Relaxed structures from a DFT study of these cases:
- an O vacancy with added 2 H near the interface of amorphous HfO2 on amorphous InGa3Zn2O8
- an O vacancy near the interface of amorphous HfO2 on amorphous InGa3Zn2O8

They can include metastable forms and reference structures, such as a clean host or a free molecule. Learned potentials proposed many of the starting structures, and made any amorphous part.

A periodic cell (Ga30H2Hf40In10O159Zn20, charge +3, net moment 1 μB), relaxed in r2SCAN:
261
Lattice="11 0 0 0 11 0 0 0 25.96" pbc="T T T"
Ga 0.901 4.825 0.224
O 0.639 1.306 0.323
Ga 1.851 9.316 0.522
O 4.342 10.978 0.646
O 4.546 5.725 0.723
O 0.652 7.95 0.779
O 3.505 8.451 0.907
Zn 4.783 1.888 0.955
In 9.705 2.458 1.045
O 10.296 5.797 0.961
O 7.697 9.946 1.335
Zn 7.283 0.839 1.741
O 1.865 5.502 1.708
O 7.212 5.867 1.683
Zn 7.107 7.952 1.768
In 9.795 9.828 1.811
O 1.025 10.331 1.879
Ga 1.398 1.304 2.064
O 3.157 2.038 2.125
Zn 5.741 4.579 2.053
Ga 4.564 9.764 2.082
O 6.201 2.615 2.154
O 0.59 3.05 2.324
Ga 0.519 6.759 2.29
O 9.094 7.79 2.287
O 9.338 0.864 2.425
In 3.492 6.789 2.437
Ga 8.907 5.576 2.511
O 8.876 3.697 2.555
Zn 2.67 3.845 2.679
O 5.288 8.07 2.862
O 5.795 0.056 3.013
O 1.702 7.85 3.2
O 4.288 4.92 3.368
O 3.362 10.186 3.417
Zn 4.065 1.035 3.626
Zn 7.516 2.881 3.637
O 10.568 5.782 3.571
Ga 1.539 9.685 3.655
Ga 0.199 4.065 3.852
O 1.166 0.755 3.974
O 10.299 9.647 4.011
O 8.106 6.081 4.243
In 10.058 0.818 4.424
In 9.027 7.957 4.429
O 1.924 4.335 4.527
Ga 6.723 10.645 4.526
Ga 5.483 7.822 4.732
O 3.569 6.977 4.825
O 7.097 8.882 4.76
O 7.994 0.994 4.939
O 10.276 2.929 4.971
O 6.579 3.61 5.122
Ga 3.516 5.098 5.103
O 3.658 2.007 5.199
Ga 7.253 5.225 5.585
O 1.724 9.485 5.553
In 1.927 1.096 5.928
O 5.888 6.408 5.857
O 5.862 0.283 6.04
Zn 5.125 2.713 6.074
Ga 2.81 8.121 6.054
O 9.85 7.81 6.346
O 10.749 0.317 6.443
O 4.595 8.756 6.366
Zn 10.986 9.348 6.409
Ga 10.529 3.237 6.743
Ga 7.484 1.14 6.787
O 3.626 4.746 6.949
O 0.003 4.981 7.056
O 8.251 5.142 7.18
Ga 4.756 10.413 7.199
O 1.091 2.441 7.318
Ga 9.708 6.283 7.305
O 3.056 0.102 7.446
O 9.105 2.301 7.547
Zn 1.801 5.372 7.504
Zn 5.607 7.361 7.488
O 6.31 2.368 7.57
O 2.053 7.392 7.568
O 8.292 10.752 7.814
Ga 9.965 0.581 8.138
O 7.171 7.833 8.475
O 0.355 9.802 8.47
In 7.709 3.641 8.636
O 5.678 10.516 8.778
Ga 4.282 4.767 8.86
Ga 2.122 10.371 8.86
Zn 1.916 2.547 8.969
O 4.544 6.75 9.004
O 10.156 6.707 9.057
Ga 7.436 9.56 9.052
O 3.832 2.956 9.176
Zn 5.373 1.663 9.262
Ga 2.772 7.41 9.341
O 6.116 4.769 9.468
O 2.425 5.513 9.52
Ga 10.702 8.437 9.542
O 3.37 9.198 9.535
O 9.893 0.994 9.965
O 1.849 0.7 10.056
O 7.135 2.161 10.062
In 6.453 6.76 10.196
O 9.097 9.117 10.206
O 8.931 4.011 10.46
Ga 9.607 5.725 10.544
O 1.21 7.972 10.561
Ga 4.678 10.036 10.645
Ga 8.142 0.727 10.675
O 1.3 3.189 10.701
O 6.367 9.056 10.711
O 4.72 0.844 10.927
Zn 0.321 0.232 11.124
Ga 1.934 4.939 11.251
O 8.31 6.732 11.311
In 3.135 2.07 11.386
H 6.821 9.285 11.545
O 0.072 5.339 11.568
Zn 7.286 3.218 11.696
O 3.571 4.132 11.72
In 10.439 3.142 11.811
O 5.409 6.601 11.99
Ga 9.094 8.309 11.969
O 10.759 9.566 12.163
O 7.769 1.268 12.443
O 4.334 9.413 12.366
Ga 1.033 8.092 12.474
Ga 4.881 4.998 12.595
O 10.781 1.31 12.674
O 2.035 6.405 12.758
O 2.505 1.006 13.044
O 7.624 8.851 13.031
O 6.187 3.774 13.096
Zn 5.602 8.155 13.126
O 10.304 7.354 13.248
O 1.12 3.634 13.354
O 9.491 4.24 13.524
Zn 3.236 10.288 13.593
Zn 10.118 10.719 13.564
Hf 0.218 5.391 13.743
H 7.876 9.439 13.781
O 1.908 8.642 14.062
Hf 6.928 0.964 14.249
Hf 1.221 1.881 14.323
O 4.276 5.244 14.387
Hf 3.089 6.959 14.66
O 8.553 10.734 14.702
O 4.9 7.92 14.897
O 5.201 1.914 14.956
Zn 9.461 7.505 15.017
O 0.293 0.008 15.195
Hf 5.578 3.931 15.176
O 1.611 5.705 15.249
O 10.422 2.395 15.302
O 5.936 10.491 15.258
O 7.868 2.196 15.45
O 2.99 10.62 15.485
Hf 9.028 3.994 15.595
O 7.178 5.026 15.578
O 10.134 5.734 15.553
O 2.412 2.531 15.751
Hf 9.526 0.863 16.149
O 7.994 8.017 16.053
Hf 1.387 9.533 16.219
Hf 4.499 0.6 16.414
Hf 6.103 8.737 16.414
O 2.566 7.712 16.552
O 10.819 8.03 16.573
O 5.313 3.935 17.138
O 0.159 3.984 17.105
Hf 0.727 6.139 17.054
O 5.453 7.153 17.543
O 10.064 10.364 17.498
Hf 1.945 3.095 17.552
O 8.513 4.299 17.564
O 4.693 9.739 17.559
O 6.016 1.115 17.706
Hf 6.845 5.55 17.791
Hf 9.036 8.522 17.848
O 9.4 1.813 17.922
O 2.066 10.067 17.942
O 3.543 1.764 17.996
O 2.31 5.056 17.993
O 7.339 9.622 17.993
Hf 3.6 8.078 18.409
O 0.99 1.621 18.576
O 8.199 6.826 18.643
Hf 10.032 3.63 18.828
O 10.745 5.765 18.849
Hf 5.345 2.786 18.872
O 1.633 7.56 19.002
Hf 10.223 0.441 19.242
Hf 6.579 0.024 19.391
Hf 2.734 0.401 19.44
O 6.125 4.726 19.437
O 10.121 8.42 19.559
O 3.842 6.5 19.713
O 7.025 2.092 19.846
Hf 1.799 5.68 19.951
O 3.414 9.427 20.041
O 4.731 0.916 20.064
O 0.879 3.837 20.097
O 8.844 4.512 20.172
O 8.505 10.796 20.155
O 0.844 10.74 20.272
O 4.203 3.428 20.427
Hf 9.463 6.454 20.424
O 9.92 2.109 20.46
Hf 0.912 8.742 20.594
O 6.242 9.766 21.011
O 2.412 1.608 21.117
Hf 4.762 5.313 21.187
Hf 7.69 3.276 21.345
O 0.405 6.736 21.275
O 8.102 7.664 21.311
Hf 0.614 2.343 21.516
O 2.672 5.555 21.757
Hf 4.433 9.016 21.872
Hf 8.206 9.601 21.862
Hf 4.256 2.003 22.035
O 6.655 4.884 21.989
O 5.353 7.164 22.023
O 10.344 9.419 21.979
O 2.333 8.39 22.102
O 9.148 5.622 22.393
O 6.269 2.135 22.498
O 4.223 10.941 22.509
O 4.278 3.972 22.898
Hf 7.288 6.648 22.936
O 8.73 2.816 22.997
O 0.507 3.526 23.083
Hf 1.672 6.729 23.109
O 0.483 0.949 23.19
O 7.33 8.662 23.526
O 8.762 10.749 23.519
Hf 10.757 10.157 23.787
Hf 9.664 4.418 23.928
O 3.211 1.71 24.019
O 0.376 8.183 23.978
O 4.328 8.903 24.003
Hf 7.135 2.172 24.416
O 3.158 6.351 24.396
O 0.356 5.775 24.53
O 5.853 5.942 24.465
Hf 3.958 10.843 24.547
O 6.101 0.279 24.637
Hf 1.296 2.196 24.64
O 8.587 6.416 24.678
Hf 4.176 4.469 24.793
O 1.942 10.26 24.922
O 8.098 3.847 25.172
Hf 7.546 9.969 25.169
O 5.459 2.988 25.39
Hf 10.235 7.343 25.416
Hf 4.697 7.441 25.353
O 10.723 3.479 25.506
O 2.365 3.82 25.477
O 9.668 9.395 25.543
Zn 7.24 5.439 25.8
O 8.207 1.204 25.885
O 6.348 8.371 25.941

A periodic cell (Ga30H2Hf40In10O159Zn20, charge +4), relaxed in r2SCAN:
261
Lattice="11 0 0 0 11 0 0 0 25.96" pbc="T T T"
Ga 0.911 4.827 0.214
O 0.667 1.318 0.326
Ga 1.866 9.322 0.516
O 4.361 10.983 0.644
O 4.561 5.731 0.711
O 0.669 7.951 0.778
O 3.522 8.46 0.901
Zn 4.794 1.892 0.954
O 10.311 5.796 0.957
In 9.726 2.455 1.056
O 7.71 9.945 1.332
O 1.883 5.499 1.702
O 7.236 5.87 1.674
Zn 7.302 0.841 1.753
Zn 7.124 7.955 1.762
In 9.811 9.824 1.816
O 1.044 10.332 1.879
Zn 5.759 4.581 2.017
Ga 1.426 1.303 2.069
O 3.181 2.042 2.144
Ga 4.583 9.776 2.087
O 6.202 2.62 2.17
O 0.612 3.051 2.337
Ga 0.541 6.759 2.288
O 9.111 7.789 2.285
O 9.356 0.856 2.432
In 3.517 6.793 2.421
Ga 8.925 5.559 2.506
O 8.871 3.682 2.567
Zn 2.687 3.855 2.672
O 5.311 8.076 2.86
O 5.827 0.059 3.033
O 1.733 7.843 3.203
O 4.318 4.92 3.353
O 3.389 10.206 3.424
Zn 4.122 1.064 3.645
O 10.588 5.778 3.567
Ga 1.571 9.683 3.648
Zn 7.487 2.903 3.663
Ga 0.233 4.068 3.864
O 1.183 0.749 3.98
O 10.323 9.635 4.025
O 8.122 6.056 4.244
In 10.074 0.819 4.427
In 9.045 7.939 4.419
O 1.956 4.354 4.552
Ga 6.743 10.64 4.551
Ga 5.522 7.81 4.727
O 3.623 6.977 4.827
O 7.121 8.874 4.772
O 8.019 0.974 4.979
O 10.307 2.933 4.981
Ga 3.574 5.096 5.086
O 3.723 1.987 5.248
O 6.615 3.575 5.224
Ga 7.294 5.212 5.607
O 1.762 9.479 5.552
In 1.978 1.065 5.915
O 5.931 6.404 5.865
Ga 2.854 8.121 6.047
O 5.894 0.261 6.086
Zn 5.079 2.821 6.228
O 9.871 7.783 6.332
O 10.762 0.293 6.439
O 4.63 8.748 6.409
Zn 0.009 9.32 6.365
Ga 7.474 1.13 6.811
Ga 10.588 3.201 6.752
O 3.747 4.653 6.936
O 0.038 4.946 7.133
O 8.268 5.164 7.229
Ga 4.774 10.413 7.238
O 1.177 2.449 7.289
Ga 9.765 6.273 7.315
O 3.068 0.074 7.462
O 9.148 2.266 7.542
Zn 1.88 5.296 7.454
O 2.14 7.312 7.542
Zn 5.613 7.331 7.491
O 6.342 2.354 7.689
O 8.249 10.737 7.885
Ga 9.963 0.503 8.11
O 0.388 9.739 8.431
In 7.82 3.589 8.628
O 7.11 7.837 8.569
O 5.67 10.55 8.844
Ga 4.32 4.721 8.938
Ga 2.13 10.326 8.86
Zn 1.971 2.482 8.96
O 4.605 6.644 9.024
O 10.161 6.79 9.058
Ga 7.401 9.557 9.097
O 3.891 2.939 9.222
Ga 2.795 7.381 9.325
Zn 5.495 1.644 9.413
O 2.448 5.501 9.517
O 3.406 9.154 9.533
Ga 10.681 8.51 9.599
O 6.22 4.663 9.713
O 9.996 0.829 9.901
O 1.885 0.689 10.023
O 7.336 2.094 10.232
In 6.467 6.764 10.258
O 9.053 9.177 10.274
O 8.999 4.073 10.402
Ga 9.669 5.776 10.518
O 1.2 7.992 10.585
O 1.3 3.18 10.69
Ga 4.676 10.063 10.678
O 6.461 9.269 10.856
O 4.669 0.878 11.015
Ga 8.538 0.957 11.061
Zn 0.433 0.295 11.245
Ga 1.948 4.949 11.229
O 8.329 6.712 11.313
In 3.068 2.069 11.431
Zn 7.112 3.677 11.377
H 6.838 9.923 11.528
O 0.118 5.358 11.57
O 3.542 4.127 11.763
In 10.483 3.23 11.857
O 5.363 6.644 11.998
Ga 9.032 8.306 12.005
O 10.783 9.617 12.201
O 7.361 0.246 12.294
O 9.91 1.316 12.376
O 4.26 9.45 12.386
Ga 1.02 8.104 12.493
Ga 4.849 5.033 12.626
O 1.964 0.898 12.837
O 2.057 6.411 12.786
O 6.186 3.773 12.996
Zn 5.639 8.25 13.092
O 10.335 7.346 13.23
O 7.716 8.546 13.312
O 1.042 3.518 13.404
O 9.489 4.317 13.493
Zn 3.059 10.322 13.524
Zn 10.039 10.706 13.577
Hf 0.257 5.399 13.768
H 7.891 9.32 13.894
O 1.9 8.66 14.091
Hf 6.831 0.814 14.15
O 4.286 5.205 14.413
Hf 1.259 1.843 14.557
Hf 3.105 6.951 14.664
O 8.478 10.697 14.754
O 5.13 1.845 14.861
O 4.9 7.903 14.858
Zn 9.35 7.458 14.962
Hf 5.602 3.844 15.13
O 0.18 0.01 15.17
O 5.866 10.442 15.219
O 7.8 2.22 15.251
O 10.402 2.383 15.279
O 1.625 5.693 15.261
O 2.788 10.925 15.364
Hf 8.948 4.015 15.49
O 7.155 5.035 15.497
O 10.134 5.732 15.536
O 2.43 2.698 15.809
Hf 9.428 0.883 16.14
O 7.952 7.919 16.124
Hf 1.329 9.529 16.191
Hf 4.469 0.572 16.409
Hf 6.073 8.693 16.397
O 2.532 7.747 16.526
O 10.786 8.055 16.558
Hf 0.702 6.157 17.048
O 5.349 3.89 17.084
O 0.201 3.993 17.114
O 4.606 9.721 17.432
O 8.515 4.319 17.487
O 5.406 7.142 17.527
O 10.002 10.387 17.48
O 6.004 1.1 17.673
Hf 1.962 3.165 17.667
Hf 6.841 5.563 17.753
O 9.344 1.831 17.905
Hf 8.999 8.53 17.851
O 2.05 10.105 17.875
O 3.533 1.754 17.983
O 2.317 5.144 17.995
O 7.282 9.617 17.986
Hf 3.562 8.077 18.4
O 0.964 1.62 18.55
O 8.165 6.826 18.661
Hf 10.01 3.641 18.778
O 10.727 5.779 18.837
Hf 5.352 2.789 18.85
O 1.606 7.6 19.004
Hf 10.227 0.464 19.217
Hf 6.595 0.045 19.399
Hf 2.735 0.392 19.424
O 6.09 4.75 19.381
O 10.086 8.416 19.556
O 3.819 6.529 19.724
O 7.031 2.115 19.825
O 4.745 0.928 20.046
O 0.934 3.825 20.009
Hf 1.782 5.716 19.956
O 3.467 9.452 19.99
O 8.819 4.511 20.12
O 0.842 10.727 20.235
O 8.515 10.81 20.151
O 9.932 2.134 20.439
O 4.196 3.434 20.395
Hf 9.433 6.446 20.41
Hf 0.852 8.745 20.614
O 6.253 9.783 21.007
O 2.415 1.603 21.09
Hf 4.754 5.318 21.166
Hf 7.706 3.282 21.349
O 0.38 6.729 21.278
O 8.109 7.673 21.322
Hf 0.626 2.361 21.495
O 2.661 5.552 21.753
O 6.646 4.889 21.95
Hf 4.434 9.019 21.853
Hf 8.201 9.612 21.869
Hf 4.265 2.006 22.016
O 5.353 7.168 22.011
O 10.339 9.43 21.984
O 2.336 8.39 22.059
O 9.118 5.581 22.364
O 6.276 2.141 22.484
O 4.226 10.944 22.493
O 4.283 3.975 22.878
Hf 7.282 6.648 22.926
O 8.74 2.805 22.997
O 0.516 3.538 23.059
Hf 1.682 6.737 23.108
O 0.489 0.959 23.17
O 7.329 8.667 23.524
O 8.768 10.757 23.526
Hf 10.766 10.171 23.794
Hf 9.667 4.422 23.922
O 3.22 1.716 24.002
O 0.392 8.195 23.974
O 4.327 8.908 23.988
Hf 7.146 2.172 24.413
O 3.167 6.355 24.388
O 0.363 5.78 24.518
O 5.861 5.945 24.451
Hf 3.972 10.851 24.537
O 6.111 0.281 24.628
Hf 1.306 2.198 24.629
O 8.607 6.425 24.655
Hf 4.186 4.47 24.775
O 1.951 10.274 24.917
O 8.094 3.861 25.152
Hf 7.554 9.971 25.171
Hf 4.706 7.449 25.341
O 5.465 2.99 25.387
Hf 10.25 7.348 25.412
O 10.728 3.478 25.499
O 2.373 3.825 25.461
O 9.682 9.399 25.543
Zn 7.256 5.461 25.787
O 8.211 1.22 25.895
O 6.361 8.368 25.934

A periodic cell (Ga30H2Hf40In10O159Zn20), relaxed in r2SCAN:
261
Lattice="11 0 0 0 11 0 0 0 25.96" pbc="T T T"
Ga 0.853 4.834 0.217
O 0.626 1.325 0.354
Ga 1.82 9.34 0.539
O 4.28 10.983 0.637
O 4.515 5.733 0.697
O 0.591 7.992 0.766
O 10.265 5.814 0.946
O 3.465 8.454 0.892
Zn 4.77 1.882 0.988
In 9.719 2.437 1.078
O 7.687 9.963 1.31
Zn 7.28 0.851 1.72
O 1.837 5.504 1.681
O 7.176 5.869 1.702
Zn 7.089 7.971 1.784
In 9.782 9.825 1.828
O 1.023 10.349 1.901
Ga 1.396 1.292 2.112
O 6.231 2.601 2.117
Zn 5.751 4.554 2.131
Ga 4.509 9.768 2.079
O 3.152 2.022 2.151
O 0.583 3.044 2.345
Ga 0.508 6.774 2.267
O 9.064 7.791 2.289
O 9.332 0.861 2.449
O 8.871 3.712 2.526
Ga 8.896 5.59 2.515
In 3.469 6.765 2.461
Zn 2.648 3.832 2.691
O 5.241 8.071 2.831
O 5.764 0.045 2.973
O 1.703 7.862 3.145
O 4.252 4.899 3.355
O 3.334 10.163 3.442
Zn 7.58 2.804 3.631
O 10.588 5.792 3.551
Zn 4.051 1.002 3.685
Ga 1.5 9.669 3.714
Ga 0.182 4.067 3.873
O 1.179 0.757 4.025
O 10.326 9.638 3.978
O 8.165 6.058 4.252
In 10.091 0.795 4.49
O 1.914 4.26 4.544
In 9.08 7.941 4.473
Ga 6.751 10.641 4.456
Ga 5.471 7.868 4.688
O 7.119 8.874 4.663
O 3.47 6.895 4.846
O 8.013 0.994 4.897
O 10.227 2.958 4.99
O 6.584 3.55 5.052
O 3.698 1.962 5.245
Ga 3.481 5.046 5.152
Ga 7.221 5.169 5.512
O 1.657 9.356 5.585
O 5.885 6.404 5.686
O 5.902 0.215 5.989
In 1.924 1.221 6.002
Zn 5.068 2.9 6.148
Ga 2.772 8.03 6.098
O 4.593 8.678 6.328
O 10.824 0.335 6.539
O 9.738 7.914 6.455
Zn 0.023 9.335 6.632
Ga 7.467 1.128 6.739
Ga 10.453 3.382 6.759
O 4.075 4.523 6.841
Ga 4.767 10.36 7.114
O 7.967 5.146 7.228
O 10.592 5.157 7.15
O 1.077 2.668 7.283
O 3.086 0.045 7.42
Zn 5.656 7.203 7.381
O 6.313 2.326 7.564
O 9.101 2.316 7.561
Ga 9.184 6.541 7.55
O 2.071 7.408 7.692
O 8.316 10.768 7.771
Zn 1.031 5.784 8.145
Ga 9.94 0.644 8.193
O 7.408 7.573 8.228
O 0.468 9.784 8.612
In 7.708 3.602 8.666
Ga 7.479 9.371 8.747
O 5.783 10.32 8.65
Ga 4.22 4.646 8.764
O 4.585 6.639 8.895
Ga 2.244 10.341 8.898
Zn 1.777 2.615 8.992
Zn 5.426 1.594 9.157
O 3.767 2.86 9.161
O 10.245 6.765 9.182
Ga 2.886 7.385 9.418
O 6.027 4.574 9.647
O 2.407 5.462 9.569
O 3.478 9.166 9.63
Ga 10.816 8.542 9.832
O 9.069 9.179 9.946
O 1.929 0.756 9.995
O 9.902 1.01 10.057
O 7.184 2.042 10.068
In 6.372 6.603 10.143
O 6.529 8.792 10.494
O 8.886 4.07 10.555
O 1.367 7.814 10.613
Ga 4.954 9.912 10.592
Ga 9.604 5.791 10.665
O 4.85 0.738 10.764
O 1.232 3.154 10.767
Ga 8.259 0.867 10.95
Zn 0.455 0.337 11.121
In 3.287 2 11.22
O 8.203 6.764 11.294
Ga 1.921 4.854 11.354
Ga 8.158 8.625 11.455
Zn 7.161 3.393 11.562
H 7.876 10.492 11.62
O 3.586 4.045 11.72
O 0.042 5.304 11.696
In 10.366 3.132 11.925
O 5.235 6.674 11.925
O 0.013 9.567 11.911
O 4.726 9.535 12.393
Ga 4.808 5.049 12.544
Ga 1.101 8.043 12.488
O 7.951 1.759 12.591
O 10.895 1.291 12.792
O 2.123 6.319 12.832
O 2.748 0.918 12.93
O 6.272 4.063 13.072
Zn 5.706 8.101 13.155
O 7.757 8.552 13.294
O 1.298 3.655 13.393
O 10.597 7.345 13.42
Zn 10.325 10.46 13.46
Zn 3.468 10.219 13.573
O 9.708 4.112 13.809
H 7.907 9.379 13.804
Hf 0.285 5.434 13.861
O 2.117 8.637 14.012
Hf 1.487 1.866 14.133
Hf 7.221 1.056 14.319
O 4.289 5.271 14.382
O 8.77 10.751 14.618
Hf 3.163 6.947 14.692
Zn 9.198 7.519 14.717
O 5.533 2.101 14.888
O 4.957 7.939 14.929
Hf 5.704 4.103 15.126
O 0.434 10.793 15.068
O 6.034 10.634 15.302
O 1.664 5.689 15.372
O 8.329 2.2 15.48
O 3.227 10.547 15.483
O 2.893 2.349 15.575
O 7.317 5.135 15.64
O 10.097 5.932 15.616
O 0.258 2.2 15.767
Hf 9.126 4.134 15.83
O 7.985 8.069 16.046
Hf 9.848 0.843 16.117
Hf 1.543 9.479 16.15
Hf 4.462 0.936 16.235
Hf 6.109 8.886 16.448
O 2.687 7.705 16.59
O 10.943 8.114 16.675
O 5.372 4.019 17.101
O 10.937 4.139 17.075
Hf 0.695 6.227 17.104
Hf 1.746 2.984 17.184
O 10.039 10.398 17.501
O 5.908 1.222 17.643
O 5.473 7.209 17.566
O 8.409 4.272 17.731
Hf 9.09 8.52 17.776
O 4.826 9.766 17.837
O 9.48 1.838 17.892
Hf 6.812 5.611 17.864
O 2.067 10.175 17.872
O 3.447 1.896 17.951
O 2.168 4.829 18.015
O 7.407 9.671 17.955
Hf 3.656 8.077 18.446
O 0.974 1.777 18.587
O 8.221 6.861 18.644
Hf 5.244 2.852 18.844
Hf 10.021 3.656 18.921
O 10.729 5.778 18.903
O 1.635 7.514 18.956
Hf 10.077 0.442 19.264
Hf 6.407 10.987 19.271
Hf 2.647 0.502 19.37
O 6.068 4.762 19.485
O 10.127 8.455 19.538
O 3.82 6.463 19.687
O 6.901 2.096 19.808
Hf 1.767 5.623 19.934
O 4.61 0.937 20.014
O 3.228 9.428 20.069
O 8.362 10.822 20.124
O 0.764 10.789 20.203
O 0.702 3.913 20.312
O 8.818 4.544 20.258
O 9.824 2.099 20.474
O 4.152 3.452 20.455
Hf 9.458 6.506 20.456
Hf 0.95 8.773 20.532
O 6.13 9.764 20.946
O 2.332 1.636 21.136
Hf 4.722 5.327 21.228
Hf 7.595 3.266 21.307
O 0.404 6.795 21.256
O 8.035 7.69 21.287
Hf 0.523 2.315 21.555
O 2.635 5.582 21.754
Hf 8.114 9.627 21.816
Hf 4.353 9.046 21.876
O 10.274 9.463 21.928
Hf 4.181 2.025 22.036
O 6.629 4.902 22.012
O 5.291 7.19 22.012
O 2.276 8.43 22.142
O 9.147 5.729 22.442
O 6.205 2.142 22.492
O 4.183 10.965 22.506
O 4.233 3.991 22.919
Hf 7.248 6.678 22.949
O 8.681 2.844 22.951
O 0.451 3.505 23.125
Hf 1.618 6.75 23.101
O 0.418 0.943 23.222
O 7.248 8.694 23.495
O 8.685 10.763 23.479
Hf 10.674 10.147 23.751
Hf 9.619 4.421 23.913
O 0.297 8.185 23.945
O 3.153 1.717 24.01
O 4.289 8.925 23.999
Hf 7.087 2.19 24.407
O 5.808 5.969 24.449
O 3.109 6.375 24.389
O 0.308 5.785 24.522
O 6.055 0.297 24.645
Hf 3.905 10.858 24.553
Hf 1.251 2.196 24.661
O 8.506 6.476 24.71
Hf 4.136 4.49 24.825
O 1.904 10.264 24.921
O 8.02 3.894 25.107
Hf 7.501 9.982 25.158
O 5.408 2.988 25.382
Hf 10.183 7.356 25.411
Hf 4.651 7.46 25.359
O 10.661 3.49 25.514
O 2.319 3.827 25.47
O 9.61 9.406 25.502
O 8.195 1.231 25.848
Zn 7.175 5.462 25.817
O 6.311 8.385 25.94
